Relaxed point defects in Lu6WO12 (R-3)

Each is one defect in a periodic cell, named by the atoms that it adds and removes. Nearby atoms may have rearranged, and its site needn't be the most stable one. Unless it was free, the lattice is the bulk crystal's, which may come from another functional.

Ta in place of one Lu atom (Lu23O48TaW4), relaxed in HSE06:
76
Lattice="-4.8004 -8.3146 0 4.8004 -8.3146 0 0 -5.543 12.1566" pbc="T T T"
W 0.005 -16.631 0.037
Lu 1.387 -9.346 0.134
Lu 0.804 -13.192 0.162
Lu -2.231 -10.747 0.172
O -1.22 -12.658 0.608
O 1.969 -11.359 0.607
O -0.771 -9.25 0.577
O 0.558 -1.538 1.044
O 3.209 -8.036 1.074
O -3.795 -7.087 1.128
O -1.002 -6.802 1.994
O 1.616 -5.867 2.027
O -0.553 -4.031 2.028
O -1.996 -10.833 2.424
O 1.192 -9.5 2.442
O 0.729 -12.959 2.471
Lu 2.213 -11.412 2.817
Lu -0.853 -8.992 2.828
Lu -1.444 -12.864 2.868
W -0.011 -5.564 3.045
Lu 2.525 -7.978 3.213
Lu 1.331 -14.849 3.326
Lu -3.975 -10.444 3.25
O 3.587 -9.889 3.636
O -2.841 -8.55 3.69
O -0.842 -14.78 3.963
O 0.597 -7.043 4.11
O -1.622 -5.348 4.096
O 1.054 -4.324 4.075
O -1.05 -12.066 4.932
O 1.639 -11.393 5.053
O -0.477 -9.414 5.069
O -3.989 -10.235 5.477
O 2.815 -8.174 5.534
O 1.058 -15.063 5.637
Lu 3.453 -10.214 5.896
Lu -2.493 -8.758 5.904
Ta -0.808 -15.097 6.129
W 0.014 -11.092 6.074
Lu 2.539 -13.503 6.329
Lu -3.293 -12.144 6.262
Lu 0.731 -7.725 6.276
O -2.489 -14.191 6.591
O 4.107 -12.121 6.633
O -1.265 -7.112 6.654
O -1.611 -10.757 7.089
O 1.012 -9.784 7.109
O 0.583 -12.486 7.158
O -1.18 -18.04 8.082
O 1.676 -16.963 8.073
O -0.43 -14.808 8.057
O 2.821 -13.581 8.511
O -3.542 -12.342 8.455
O 0.753 -7.327 8.464
W -0.022 -16.642 8.87
Lu 4.017 -11.755 8.938
Lu -1.45 -7.296 8.932
Lu -2.51 -14.209 8.96
Lu -2.269 -10.73 9.32
Lu 1.436 -9.31 9.284
Lu 0.838 -13.193 9.357
O -1.209 -12.643 9.747
O 2.003 -11.338 9.746
O -0.771 -9.229 9.715
O 0.507 -18.226 10.034
O -1.619 -16.242 9.962
O 1.076 -15.376 10.071
O 3.753 -15.078 11.14
O -3.199 -14.127 11.15
O -0.523 -20.641 11.155
O 1.215 -9.481 11.546
O 0.781 -12.921 11.59
O -1.996 -10.826 11.57
Lu -1.383 -12.845 11.94
Lu 2.243 -11.401 11.933
Lu -0.835 -8.982 11.925

Ru in place of one Lu atom (Lu23O48RuW4, charge -1), loosely relaxed in r2SCAN:
76
Lattice="-4.8004 -8.3146 0 4.8004 -8.3146 0 0 -5.543 12.1566" pbc="T T T"
Lu 0.831 -13.207 0.209
Lu -2.239 -10.748 0.22
Lu 1.413 -9.306 0.208
O -1.201 -12.651 0.618
O 1.96 -11.345 0.591
O -0.767 -9.234 0.587
O 3.189 -8.017 1.038
O 0.566 -1.529 1.036
O -3.781 -7.077 1.082
O -1.04 -6.765 1.942
O 1.61 -5.853 2.008
O -0.57 -4.002 1.992
O -1.969 -10.809 2.441
O 1.188 -9.506 2.447
O 0.752 -12.923 2.464
Lu 2.239 -11.407 2.846
Lu -1.435 -12.856 2.885
Lu -0.847 -8.945 2.859
W -0.029 -5.549 3.024
Lu 2.512 -7.953 3.237
Lu 1.341 -14.835 3.309
Lu -3.958 -10.427 3.257
O 3.611 -9.873 3.605
O -0.81 -14.787 3.739
O -2.844 -8.545 3.651
O 1.071 -4.311 4.048
O 0.485 -7.072 4.055
O -1.621 -5.259 4.082
O -1.021 -12.058 4.929
O 1.652 -11.348 5.071
O -0.533 -9.399 5.114
O 2.656 -8.154 5.414
O 1.145 -15.021 5.521
O -3.974 -10.217 5.471
Ru -0.83 -14.986 5.882
Lu 3.458 -10.08 5.878
Lu -2.582 -8.635 5.898
W 0.002 -11.067 6.1
Lu -3.304 -12.168 6.249
Lu 2.503 -13.459 6.311
Lu 0.741 -7.696 6.28
O -2.721 -14.229 6.575
O 4.077 -12.052 6.643
O -1.275 -7.068 6.685
O -1.599 -10.814 7.138
O 0.594 -12.496 7.198
O 1.036 -9.774 7.16
O -0.538 -15.357 7.83
O -1.057 -17.942 8.082
O 1.68 -17.007 8.134
O 2.838 -13.57 8.54
O -3.549 -12.345 8.474
O 0.739 -7.34 8.528
Lu -2.487 -14.238 8.806
Lu 4.029 -11.726 8.899
Lu -1.432 -7.304 8.909
W -0.001 -16.622 9.091
Lu -2.269 -10.733 9.304
Lu 1.425 -9.283 9.319
Lu 0.898 -13.099 9.368
O -1.184 -12.712 9.682
O -0.758 -9.248 9.72
O 2.031 -11.301 9.751
O 0.53 -18.234 10.138
O -1.626 -16.267 10.127
O 1.023 -15.326 10.123
O -0.54 -20.635 11.124
O 3.724 -15.099 11.128
O -3.218 -14.123 11.089
O -1.977 -10.84 11.549
O 0.779 -12.895 11.583
O 1.211 -9.496 11.581
Lu -1.403 -12.872 11.899
Lu -0.839 -8.975 11.935
Lu 2.275 -11.405 11.967
W -4.787 -13.856 12.153

Ru in place of one Lu atom (Lu23O48RuW4, charge +1, atomic moments summing to 1.9 μB), loosely relaxed in r2SCAN:
76
Lattice="-4.8004 -8.3146 0 4.8004 -8.3146 0 0 -5.543 12.1566" pbc="T T T"
W -4.79 -8.325 0
Lu 0.83 -13.231 0.244
Lu -2.252 -10.746 0.215
Lu 1.403 -9.318 0.219
O -1.204 -12.653 0.609
O 1.958 -11.356 0.602
O -0.767 -9.248 0.594
O 0.537 -1.542 1.045
O 3.195 -8.012 1.053
O -3.782 -7.098 1.118
O -1.023 -6.795 1.978
O 1.613 -5.853 2.013
O -0.576 -4.02 2.021
O -2.002 -10.809 2.439
O 0.739 -12.952 2.479
O 1.192 -9.5 2.456
Lu 2.222 -11.416 2.827
Lu -0.853 -8.968 2.849
Lu -1.452 -12.837 2.856
W -0.018 -5.558 3.038
Lu 2.525 -7.957 3.203
Lu 1.35 -14.857 3.311
Lu -3.986 -10.426 3.266
O 3.571 -9.879 3.65
O -2.835 -8.553 3.712
O -0.839 -14.741 3.862
O 0.586 -7.057 4.09
O -1.633 -5.35 4.107
O 1.043 -4.304 4.076
O -1.061 -12.027 4.917
O 1.636 -11.432 5.058
O -0.457 -9.403 5.101
O -4.017 -10.206 5.502
O 2.85 -8.1 5.497
O 1.025 -15.089 5.616
Ru -0.843 -14.908 5.931
Lu 3.403 -10.169 5.889
Lu -2.497 -8.754 5.923
W 0.015 -11.098 6.076
Lu 0.762 -7.727 6.248
Lu 2.509 -13.503 6.307
Lu -3.322 -12.125 6.252
O -2.562 -14.18 6.54
O 4.062 -12.089 6.647
O -1.256 -7.1 6.645
O -1.605 -10.736 7.11
O 1.12 -9.809 7.099
O 0.532 -12.542 7.172
O -0.563 -15.201 7.944
O -0.995 -17.922 8.054
O 1.635 -16.935 8.105
O 2.826 -13.593 8.52
O -3.543 -12.349 8.46
O 0.772 -7.348 8.462
Lu -2.477 -14.244 8.884
Lu 4.015 -11.771 8.9
Lu -1.4 -7.305 8.894
W 0.024 -16.68 9.127
Lu -2.231 -10.776 9.321
Lu 1.412 -9.305 9.31
Lu 0.877 -13.145 9.362
O -1.186 -12.691 9.703
O 2.027 -11.321 9.718
O -0.763 -9.245 9.7
O -1.609 -16.302 10.105
O 1.003 -15.373 10.137
O 0.541 -18.198 10.153
O -0.515 -20.632 11.127
O 3.733 -15.089 11.116
O -3.198 -14.144 11.115
O 0.788 -12.917 11.572
O -1.984 -10.842 11.554
O 1.207 -9.499 11.558
Lu -1.385 -12.868 11.933
Lu 2.267 -11.406 11.949
Lu -0.842 -8.981 11.939

Ru in place of one Lu atom (Lu23O48RuW4, charge +3, atomic moments summing to 1.9 μB), loosely relaxed in r2SCAN:
76
Lattice="-4.8004 -8.3146 0 4.8004 -8.3146 0 0 -5.543 12.1566" pbc="T T T"
Lu -2.256 -10.733 0.242
Lu 1.398 -9.315 0.192
Lu 0.818 -13.242 0.263
O -1.214 -12.644 0.643
O 1.951 -11.358 0.581
O -0.779 -9.238 0.587
O 3.18 -7.997 1.026
O 0.534 -1.519 1.049
O -3.774 -7.096 1.105
O -1.051 -6.751 1.978
O 1.625 -5.863 2.042
O -0.566 -4.008 2.034
O 1.188 -9.495 2.411
O 0.735 -12.94 2.493
O -2.009 -10.816 2.481
Lu 2.207 -11.391 2.793
Lu -0.849 -8.953 2.817
Lu -1.457 -12.84 2.863
W -0.021 -5.544 3.039
Lu 2.5 -7.95 3.141
Lu -4.011 -10.415 3.243
Lu 1.406 -14.847 3.26
O 3.532 -9.852 3.676
O -2.836 -8.534 3.729
O -0.825 -14.784 3.803
O 0.555 -7.137 4.068
O -1.59 -5.349 4.141
O 1.077 -4.312 4.081
O 1.574 -11.471 5.027
O -0.57 -9.739 4.951
O -0.976 -12.755 5.314
O -4.042 -10.195 5.485
O 2.98 -7.945 5.546
O 0.941 -14.949 5.589
Ru -0.895 -14.639 5.84
Lu 3.429 -10.11 5.869
Lu -2.48 -8.812 5.891
W 0.123 -11.064 6.175
Lu 0.782 -7.611 6.25
Lu 2.529 -13.5 6.317
Lu -3.373 -12.115 6.267
O -2.738 -14.181 6.535
O 4.014 -12.02 6.642
O -1.271 -7.139 6.595
O -1.6 -10.777 7.043
O 1.117 -9.741 7.041
O 0.706 -12.392 7.313
O -0.6 -15.025 7.721
O -1.028 -17.84 8.016
O 1.59 -16.923 8.038
O 2.868 -13.59 8.523
O -3.561 -12.314 8.464
O 0.746 -7.344 8.451
Lu -2.505 -14.226 8.884
Lu 3.996 -11.771 8.911
Lu -1.416 -7.311 8.886
W 0.043 -16.714 9.122
Lu -2.192 -10.813 9.32
Lu 0.909 -13.115 9.401
Lu 1.417 -9.261 9.356
O -1.173 -12.702 9.686
O 2.045 -11.277 9.732
O -0.766 -9.249 9.675
O -1.598 -16.213 10.016
O 0.984 -15.333 10.038
O 0.523 -18.14 10.158
O -0.506 -20.595 11.135
O 3.718 -15.085 11.106
O -3.218 -14.138 11.095
O -2.009 -10.839 11.524
O 1.215 -9.462 11.549
O 0.779 -12.896 11.589
Lu -1.401 -12.86 11.929
Lu -0.855 -8.984 11.925
Lu 2.27 -11.398 11.966
W 0.004 -5.548 12.138

Ru in place of one Lu atom (Lu23O48RuW4, charge -3), loosely relaxed in r2SCAN:
76
Lattice="-4.8004 -8.3146 0 4.8004 -8.3146 0 0 -5.543 12.1566" pbc="T T T"
Lu 0.833 -13.205 0.209
Lu -2.246 -10.758 0.216
Lu 1.384 -9.318 0.26
O -1.198 -12.659 0.586
O 1.965 -11.35 0.591
O -0.785 -9.249 0.598
O 3.193 -8.06 0.983
O -3.704 -7.092 1.002
O 0.568 -1.534 1.043
O -1.056 -6.805 1.978
O 1.56 -5.789 1.959
O -0.584 -4.026 1.953
O 0.747 -12.939 2.444
O -1.966 -10.865 2.428
O 1.195 -9.545 2.445
Lu -1.437 -12.932 2.873
Lu 2.234 -11.474 2.852
Lu -0.838 -9.001 2.888
W -0.035 -5.558 3.028
O -0.785 -14.902 3.307
Lu 1.31 -14.893 3.33
Lu -3.952 -10.465 3.266
Lu 2.547 -8.039 3.329
O 3.608 -9.979 3.594
O -2.848 -8.613 3.587
O 0.498 -7.078 4.051
O -1.618 -5.199 4.054
O 1.01 -4.319 4.064
O -1.303 -12.201 5.021
O 1.544 -11.45 5.045
O -0.536 -9.519 5.049
O 1.261 -15.089 5.436
O 2.655 -8.276 5.387
O -4.038 -10.19 5.475
Lu 3.369 -10.153 5.84
Lu -2.545 -8.664 5.864
W -0.054 -11.177 6.182
Lu 2.502 -13.567 6.281
Lu -3.312 -12.118 6.278
Lu 0.837 -7.744 6.261
Ru -0.773 -13.482 6.536
O -2.784 -14.209 6.556
O 4.041 -12.077 6.69
O -1.195 -7.116 6.688
O -1.686 -10.552 7.134
O 1.034 -9.842 7.195
O 0.856 -12.471 7.362
O -1.033 -17.825 8.052
O 1.626 -16.843 8.103
O -0.437 -14.95 8.062
O -3.57 -12.281 8.52
O 0.809 -7.365 8.522
O 2.874 -13.623 8.617
Lu -2.493 -14.16 8.809
Lu 3.982 -11.743 8.879
Lu -1.345 -7.326 8.867
W 0.002 -16.552 9.068
Lu -2.253 -10.725 9.314
Lu 1.43 -9.306 9.313
Lu 0.88 -13.201 9.439
O -0.744 -9.255 9.724
O -1.186 -12.645 9.773
O 2.03 -11.327 9.772
O 0.565 -18.128 10.131
O -1.621 -16.298 10.128
O 1.01 -15.38 10.241
O -0.518 -20.622 11.114
O -3.198 -14.158 11.078
O -1.003 -6.809 11.082
O 0.766 -12.907 11.635
O -1.975 -10.818 11.568
O 1.208 -9.507 11.58
Lu -0.835 -8.966 11.941
Lu -1.455 -12.866 11.96
Lu 2.273 -11.419 11.969
W -4.787 -13.864 12.146

Ru in place of one Lu atom (Lu23O48RuW4, charge -2, atomic moments summing to 1 μB), loosely relaxed in r2SCAN:
76
Lattice="-4.8004 -8.3146 0 4.8004 -8.3146 0 0 -5.543 12.1566" pbc="T T T"
W -4.789 -8.316 0.004
Lu 0.834 -13.21 0.218
Lu -2.254 -10.742 0.216
Lu 1.379 -9.32 0.266
O -1.199 -12.644 0.575
O 1.968 -11.348 0.587
O -0.784 -9.242 0.606
O 3.193 -8.065 0.987
O -3.706 -7.093 1.019
O 0.563 -1.53 1.051
O -1.052 -6.797 1.98
O 1.553 -5.786 1.959
O -0.586 -4.022 1.954
O 0.744 -12.925 2.439
O -1.98 -10.838 2.435
O 1.186 -9.538 2.454
Lu -1.444 -12.915 2.839
Lu 2.239 -11.465 2.837
Lu -0.848 -8.985 2.889
W -0.037 -5.549 3.024
O -0.794 -14.884 3.307
Lu 1.297 -14.856 3.342
Lu -3.958 -10.44 3.27
Lu 2.539 -8.024 3.323
O 3.598 -9.968 3.611
O -2.85 -8.567 3.642
O 0.497 -7.064 4.068
O -1.628 -5.199 4.062
O 0.999 -4.298 4.071
O -1.251 -12.248 4.978
O 1.529 -11.445 5.046
O -0.558 -9.536 5.071
O 2.655 -8.248 5.399
O 1.162 -14.976 5.502
O -4.038 -10.167 5.489
Lu 3.367 -10.13 5.849
Lu -2.581 -8.624 5.876
W -0.054 -11.19 6.149
Lu 2.559 -13.544 6.295
Lu -3.342 -12.098 6.267
Lu 0.831 -7.746 6.261
Ru -0.733 -13.634 6.441
O -2.717 -14.157 6.592
O 4.06 -12.051 6.69
O -1.206 -7.115 6.673
O -1.677 -10.671 7.131
O 1.008 -9.86 7.177
O 0.815 -12.517 7.336
O -0.447 -15.016 8.043
O -1.04 -17.842 8.059
O 1.631 -16.87 8.098
O -3.556 -12.309 8.515
O 0.81 -7.373 8.499
O 2.891 -13.617 8.6
Lu -2.482 -14.2 8.86
Lu 4.002 -11.743 8.9
Lu -1.347 -7.326 8.88
W 0.009 -16.582 9.082
Lu -2.243 -10.749 9.326
Lu 1.428 -9.316 9.309
Lu 0.903 -13.206 9.439
O -1.166 -12.662 9.743
O -0.746 -9.261 9.707
O 2.032 -11.332 9.761
O 0.561 -18.147 10.126
O -1.612 -16.293 10.122
O 1.02 -15.391 10.228
O -0.514 -20.616 11.124
O -3.184 -14.157 11.09
O -0.988 -6.804 11.075
O 0.774 -12.91 11.626
O -1.976 -10.823 11.559
O 1.21 -9.5 11.566
Lu -0.834 -8.964 11.935
Lu -1.44 -12.863 11.959
Lu 2.27 -11.41 11.963

Ru in place of one Lu atom (Lu23O48RuW4, atomic moments summing to 1 μB), loosely relaxed in r2SCAN:
76
Lattice="-4.8004 -8.3146 0 4.8004 -8.3146 0 0 -5.543 12.1566" pbc="T T T"
Lu 0.828 -13.218 0.225
Lu -2.247 -10.746 0.219
Lu 1.409 -9.314 0.21
O -1.205 -12.652 0.61
O 1.959 -11.353 0.595
O -0.767 -9.241 0.588
O 3.189 -8.015 1.044
O 0.552 -1.536 1.04
O -3.787 -7.089 1.101
O -1.033 -6.78 1.958
O 1.613 -5.856 2.01
O -0.569 -4.013 2.003
O -1.985 -10.809 2.437
O 1.19 -9.509 2.448
O 0.744 -12.941 2.468
Lu 2.23 -11.417 2.835
Lu -1.444 -12.844 2.863
Lu -0.846 -8.958 2.852
W -0.023 -5.555 3.029
Lu 2.514 -7.966 3.221
Lu 1.352 -14.846 3.315
Lu -3.972 -10.427 3.26
O 3.592 -9.884 3.619
O -2.837 -8.551 3.672
O -0.824 -14.767 3.787
O 0.534 -7.067 4.07
O -1.628 -5.302 4.09
O 1.059 -4.31 4.06
O -1.04 -12.045 4.919
O 1.643 -11.385 5.063
O -0.495 -9.404 5.104
O 2.757 -8.123 5.449
O -4.002 -10.206 5.484
O 1.101 -15.072 5.568
Ru -0.85 -14.901 5.859
Lu 3.426 -10.125 5.876
Lu -2.542 -8.689 5.902
W 0.005 -11.08 6.086
Lu 2.501 -13.488 6.308
Lu -3.317 -12.146 6.251
Lu 0.764 -7.71 6.268
O -2.652 -14.204 6.574
O 4.067 -12.072 6.641
O -1.256 -7.086 6.667
O -1.607 -10.776 7.122
O 1.068 -9.794 7.135
O 0.561 -12.522 7.18
O -0.568 -15.29 7.877
O -1.03 -17.94 8.064
O 1.651 -16.968 8.116
O 2.829 -13.583 8.529
O -3.551 -12.342 8.468
O 0.754 -7.349 8.504
Lu -2.49 -14.235 8.837
Lu 4.019 -11.746 8.895
Lu -1.417 -7.305 8.901
W 0.003 -16.641 9.091
Lu -2.258 -10.75 9.31
Lu 1.413 -9.299 9.314
Lu 0.885 -13.115 9.361
O -1.189 -12.699 9.688
O 2.027 -11.313 9.734
O -0.764 -9.249 9.709
O 0.528 -18.203 10.135
O -1.605 -16.286 10.115
O 1.007 -15.35 10.123
O -0.527 -20.633 11.124
O 3.725 -15.095 11.122
O -3.21 -14.135 11.101
O -1.986 -10.843 11.548
O 0.781 -12.907 11.575
O 1.209 -9.496 11.567
Lu -1.396 -12.871 11.912
Lu -0.842 -8.98 11.936
Lu 2.271 -11.408 11.957
W -4.789 -13.862 12.155

Ru in place of one Lu atom (Lu23O48RuW4, charge +2, atomic moments summing to 2.8 μB), loosely relaxed in r2SCAN:
76
Lattice="-4.8004 -8.3146 0 4.8004 -8.3146 0 0 -5.543 12.1566" pbc="T T T"
Lu -2.253 -10.739 0.208
Lu 1.402 -9.317 0.205
Lu 0.835 -13.245 0.271
O -1.196 -12.642 0.609
O 1.954 -11.357 0.604
O -0.764 -9.248 0.593
O 0.527 -1.543 1.042
O 3.197 -8.002 1.056
O -3.78 -7.107 1.129
O -1.035 -6.795 1.999
O 1.621 -5.851 2.019
O -0.58 -4.021 2.034
O -2.014 -10.805 2.439
O 1.197 -9.484 2.446
O 0.735 -12.962 2.499
Lu -1.459 -12.816 2.848
Lu 2.213 -11.405 2.821
Lu -0.853 -8.972 2.844
W -0.01 -5.554 3.045
Lu 2.526 -7.951 3.169
Lu 1.393 -14.859 3.306
Lu -4 -10.42 3.26
O 3.552 -9.856 3.67
O -2.839 -8.557 3.72
O -0.857 -14.71 3.945
O 0.622 -7.061 4.094
O -1.616 -5.372 4.128
O 1.042 -4.297 4.079
O -1.055 -12.054 4.927
O 1.634 -11.456 5.054
O -0.458 -9.416 5.093
O -4.035 -10.203 5.502
O 1.007 -15.098 5.623
O 2.921 -8.085 5.571
Ru -0.863 -14.898 5.943
Lu 3.387 -10.204 5.895
Lu -2.497 -8.775 5.923
W 0.019 -11.107 6.073
Lu 0.734 -7.741 6.234
Lu 2.508 -13.514 6.311
Lu -3.337 -12.104 6.251
O -2.558 -14.156 6.498
O 4.057 -12.097 6.649
O -1.266 -7.114 6.641
O -1.601 -10.729 7.105
O 1.147 -9.812 7.075
O 0.526 -12.547 7.174
O -0.597 -15.197 7.856
O -0.981 -17.925 8.046
O 1.619 -16.935 8.095
O 0.769 -7.343 8.436
O 2.825 -13.596 8.518
O -3.538 -12.349 8.458
Lu -2.485 -14.245 8.898
Lu 4.013 -11.799 8.905
Lu -1.402 -7.307 8.892
W 0.04 -16.733 9.146
Lu -2.206 -10.795 9.326
Lu 1.41 -9.3 9.303
Lu 0.885 -13.12 9.371
O -1.182 -12.7 9.703
O 2.04 -11.31 9.715
O -0.763 -9.241 9.695
O -1.609 -16.286 10.063
O 0.973 -15.355 10.089
O 0.547 -18.188 10.178
O -0.503 -20.623 11.132
O 3.719 -15.079 11.115
O -3.198 -14.15 11.114
O 1.211 -9.488 11.549
O 0.793 -12.907 11.575
O -1.986 -10.842 11.553
Lu -1.378 -12.864 11.942
Lu 2.27 -11.393 11.949
Lu -0.842 -8.981 11.94
W -4.789 -13.87 12.154

Ru in place of one Lu atom (Lu23O48RuW4, charge +3, atomic moments summing to 1.9 μB), loosely relaxed in HSE06:
76
Lattice="-4.8004 -8.3146 0 4.8004 -8.3146 0 0 -5.543 12.1566" pbc="T T T"
Lu 1.396 -9.318 0.193
Lu 0.821 -13.246 0.28
Lu -2.248 -10.739 0.252
O -1.211 -12.652 0.641
O 1.957 -11.36 0.581
O -0.78 -9.24 0.589
O 3.188 -8 1.02
O 0.532 -1.517 1.045
O -3.778 -7.106 1.1
O -1.049 -6.753 1.984
O 1.612 -5.856 2.042
O -0.572 -4.024 2.029
O 1.191 -9.494 2.406
O 0.739 -12.945 2.493
O -2.01 -10.824 2.485
Lu 2.2 -11.391 2.791
Lu -0.846 -8.96 2.821
Lu -1.453 -12.849 2.867
W -0.025 -5.544 3.039
Lu 2.508 -7.949 3.134
Lu -4.01 -10.406 3.244
Lu 1.395 -14.855 3.266
O 3.527 -9.861 3.681
O -2.828 -8.535 3.728
O -0.829 -14.787 3.801
O 0.558 -7.128 4.058
O -1.587 -5.355 4.135
O 1.059 -4.316 4.074
O 1.54 -11.472 5.022
O -0.561 -9.722 4.971
O -0.995 -12.806 5.319
O -4.033 -10.197 5.478
O 2.984 -7.916 5.546
O 0.926 -14.936 5.587
Ru -0.9 -14.628 5.847
Lu 3.452 -10.098 5.866
Lu -2.487 -8.807 5.886
W 0.146 -11.027 6.196
Lu 0.773 -7.589 6.244
Lu 2.529 -13.503 6.315
Lu -3.389 -12.119 6.264
O -2.75 -14.177 6.539
O 4.002 -12.012 6.643
O -1.28 -7.142 6.6
O -1.583 -10.797 7.027
O 1.136 -9.724 7.039
O 0.705 -12.363 7.316
O -0.605 -14.984 7.672
O -1.012 -17.829 8.024
O 1.583 -16.929 8.045
O 2.856 -13.597 8.522
O -3.558 -12.302 8.466
O 0.746 -7.349 8.453
Lu -2.514 -14.221 8.87
Lu 3.991 -11.791 8.903
Lu -1.409 -7.313 8.886
W 0.056 -16.741 9.141
Lu -2.174 -10.826 9.322
Lu 0.907 -13.109 9.407
Lu 1.421 -9.256 9.365
O -1.177 -12.713 9.692
O 2.053 -11.272 9.735
O -0.763 -9.252 9.675
O -1.581 -16.206 9.994
O 0.977 -15.335 10.019
O 0.526 -18.14 10.177
O -0.503 -20.611 11.135
O 3.719 -15.084 11.115
O -3.229 -14.14 11.1
O -2.012 -10.844 11.524
O 0.783 -12.901 11.588
O 1.222 -9.454 11.55
Lu -1.398 -12.866 11.933
Lu -0.851 -8.99 11.925
Lu 2.268 -11.399 11.969
W 0.005 -5.551 12.136

Ru in place of one Lu atom (Lu23O48RuW4, charge +2, atomic moments summing to 2.8 μB), loosely relaxed in HSE06:
76
Lattice="-4.8004 -8.3146 0 4.8004 -8.3146 0 0 -5.543 12.1566" pbc="T T T"
W -4.791 -8.326 -0.001
Lu -2.25 -10.742 0.209
Lu 1.398 -9.317 0.205
Lu 0.833 -13.241 0.273
O -1.2 -12.647 0.616
O 1.959 -11.355 0.607
O -0.769 -9.245 0.595
O 0.52 -1.537 1.038
O 3.203 -8.001 1.054
O -3.787 -7.112 1.127
O -1.029 -6.791 2.005
O 1.61 -5.848 2.024
O -0.58 -4.032 2.038
O -2.02 -10.809 2.439
O 1.198 -9.478 2.444
O 0.735 -12.964 2.498
Lu 2.209 -11.401 2.824
Lu -0.854 -8.977 2.844
Lu -1.461 -12.819 2.855
W -0.011 -5.555 3.047
Lu 2.53 -7.951 3.167
Lu 1.388 -14.859 3.306
Lu -4.003 -10.417 3.26
O 3.549 -9.858 3.676
O -2.837 -8.555 3.72
O -0.866 -14.708 3.972
O 0.624 -7.056 4.092
O -1.61 -5.379 4.125
O 1.031 -4.303 4.077
O -1.05 -12.052 4.933
O 1.63 -11.449 5.057
O -0.459 -9.424 5.093
O -4.029 -10.211 5.499
O 0.989 -15.093 5.627
O 2.94 -8.074 5.583
Ru -0.863 -14.906 5.948
Lu 3.395 -10.208 5.897
Lu -2.503 -8.771 5.919
W 0.019 -11.104 6.07
Lu -3.331 -12.106 6.248
Lu 0.731 -7.74 6.234
Lu 2.507 -13.514 6.31
O -2.532 -14.161 6.49
O -1.266 -7.117 6.642
O 4.059 -12.099 6.651
O -1.589 -10.727 7.104
O 1.144 -9.81 7.066
O 0.526 -12.535 7.169
O -0.599 -15.197 7.839
O -0.975 -17.922 8.051
O 1.611 -16.931 8.095
O 0.772 -7.344 8.429
O 2.821 -13.598 8.515
O -3.533 -12.347 8.452
Lu -2.484 -14.245 8.897
Lu 4.014 -11.807 8.904
Lu -1.401 -7.306 8.893
W 0.041 -16.738 9.143
Lu -2.198 -10.8 9.324
Lu 1.408 -9.3 9.298
Lu 0.884 -13.12 9.368
O -1.183 -12.705 9.707
O 2.044 -11.308 9.714
O -0.765 -9.238 9.696
O -1.599 -16.287 10.052
O 0.962 -15.359 10.078
O 0.547 -18.176 10.176
O -0.501 -20.631 11.135
O 3.72 -15.072 11.121
O -3.208 -14.148 11.118
O 1.212 -9.484 11.543
O 0.794 -12.911 11.571
O -1.991 -10.844 11.55
Lu -1.377 -12.863 11.944
Lu 2.266 -11.392 11.948
Lu -0.841 -8.984 11.94

Ru in place of one Lu atom (Lu23O48RuW4, charge +1, atomic moments summing to 1.9 μB), loosely relaxed in HSE06:
76
Lattice="-4.8004 -8.3146 0 4.8004 -8.3146 0 0 -5.543 12.1566" pbc="T T T"
W -4.79 -8.325 0.001
Lu 0.829 -13.226 0.247
Lu -2.248 -10.749 0.215
Lu 1.399 -9.317 0.22
O -1.206 -12.658 0.614
O 1.964 -11.353 0.606
O -0.771 -9.245 0.597
O 0.532 -1.536 1.041
O 3.204 -8.012 1.053
O -3.787 -7.103 1.114
O -1.019 -6.791 1.986
O 1.604 -5.849 2.018
O -0.575 -4.031 2.026
O -2.009 -10.813 2.438
O 0.74 -12.956 2.48
O 1.195 -9.494 2.455
Lu 2.219 -11.414 2.828
Lu -0.852 -8.975 2.849
Lu -1.451 -12.837 2.857
W -0.018 -5.56 3.039
Lu 2.532 -7.959 3.207
Lu 1.345 -14.86 3.311
Lu -3.988 -10.424 3.266
O 3.569 -9.883 3.655
O -2.832 -8.552 3.712
O -0.846 -14.732 3.886
O 0.589 -7.053 4.088
O -1.627 -5.357 4.103
O 1.033 -4.31 4.073
O -1.054 -12.023 4.92
O 1.631 -11.426 5.061
O -0.459 -9.41 5.101
O -4.014 -10.21 5.499
O 2.872 -8.089 5.511
O 1.009 -15.09 5.616
Ru -0.844 -14.9 5.934
Lu 3.408 -10.17 5.889
Lu -2.504 -8.75 5.92
W 0.014 -11.095 6.073
Lu -3.326 -12.124 6.25
Lu 0.766 -7.727 6.248
Lu 2.511 -13.507 6.307
O -2.544 -14.18 6.532
O 4.059 -12.088 6.649
O -1.254 -7.105 6.646
O -1.595 -10.738 7.108
O 1.117 -9.811 7.091
O 0.531 -12.533 7.162
O -0.559 -15.198 7.939
O -0.992 -17.919 8.059
O 1.626 -16.93 8.104
O 2.819 -13.598 8.516
O -3.54 -12.347 8.455
O 0.777 -7.35 8.455
Lu -2.474 -14.243 8.881
Lu 4.014 -11.781 8.9
Lu -1.395 -7.306 8.894
W 0.024 -16.681 9.121
Lu -2.227 -10.777 9.321
Lu 1.409 -9.307 9.308
Lu 0.871 -13.147 9.358
O -1.189 -12.692 9.707
O 2.029 -11.322 9.716
O -0.765 -9.241 9.701
O 0.539 -18.186 10.15
O -1.6 -16.308 10.099
O 0.994 -15.381 10.13
O -0.513 -20.639 11.131
O 3.736 -15.082 11.121
O -3.207 -14.142 11.119
O 0.789 -12.92 11.567
O -1.99 -10.842 11.552
O 1.209 -9.494 11.554
Lu -1.384 -12.865 11.934
Lu 2.262 -11.405 11.947
Lu -0.841 -8.984 11.939
